Relaxed structures from a DFT study of one K atom on free-standing graphene with a divacancy whose 4 rim atoms are replaced by N

They can include metastable forms and reference structures, such as a clean host or a free molecule. Learned potentials proposed many of the starting structures, and made any amorphous part.

A slab (C66KN4, net moment 1 μB), relaxed in r2SCAN+rVV10:
71
Lattice="14.7285 0 0 -7.3642 12.7552 0 0 0 14" pbc="T T F"
C 3.066 6.733 5.949
C 4.305 1.79 6.045
C 6.768 1.771 6.05
C 3.08 2.505 6.035
C 5.541 2.486 6.02
C 0.627 3.921 6.035
C 3.078 3.917 5.976
C 5.536 3.898 5.988
C 7.998 3.885 6.049
C -0.605 4.625 6.045
C 1.851 4.625 5.976
C 4.306 4.61 5.96
C 6.766 4.596 6.007
C -0.62 6.043 6.018
C 1.837 6.035 5.957
C 4.296 6.023 5.951
C 6.756 6.01 6.005
C -1.853 6.748 6.049
C 0.605 6.745 5.985
C 5.524 6.72 5.98
C 7.981 6.712 6.046
C 3.056 8.145 5.976
C 5.51 8.13 6.014
C 0.595 8.159 6.002
C 4.283 8.839 6.012
C -0.637 8.87 6.044
C 1.825 8.857 6
C 1.82 10.269 6.04
C 9.217 0.341 6.1
C 4.286 0.379 6.096
C 6.749 0.355 6.069
C 1.873 1.774 6.139
C 9.242 1.756 6.109
C 10.498 2.441 6.143
C 0.597 2.51 6.139
C 8.008 2.468 6.066
C -1.817 3.903 6.098
C 10.464 3.872 6.106
C 9.23 4.584 6.071
C 11.676 4.601 6.09
C -3.069 6.024 6.071
C 9.214 6.007 6.064
C 10.43 6.731 6.079
C 7.965 8.13 6.083
C -4.315 8.154 6.102
C -1.869 8.171 6.064
C 6.733 8.834 6.082
C -3.103 8.883 6.108
C 9.178 8.852 6.125
C 4.281 10.25 6.08
C -3.137 10.313 6.141
C -0.647 10.287 6.065
C -1.881 10.999 6.101
C 0.593 10.984 6.058
C 3.056 10.964 6.079
C -1.856 12.414 6.087
C 0.613 12.399 6.075
C 3.075 12.376 6.123
C 11.707 0.274 6.214
N 1.876 0.44 6.248
C 11.739 1.725 6.208
N -0.559 1.846 6.249
C 12.98 2.477 6.187
C 6.764 10.244 6.195
C -5.619 10.277 6.214
C -4.378 11.03 6.207
C 5.487 10.981 6.194
C -4.347 12.481 6.186
N 7.921 10.908 6.299
N 5.484 12.315 6.3
K 0.016 0.028 8.051
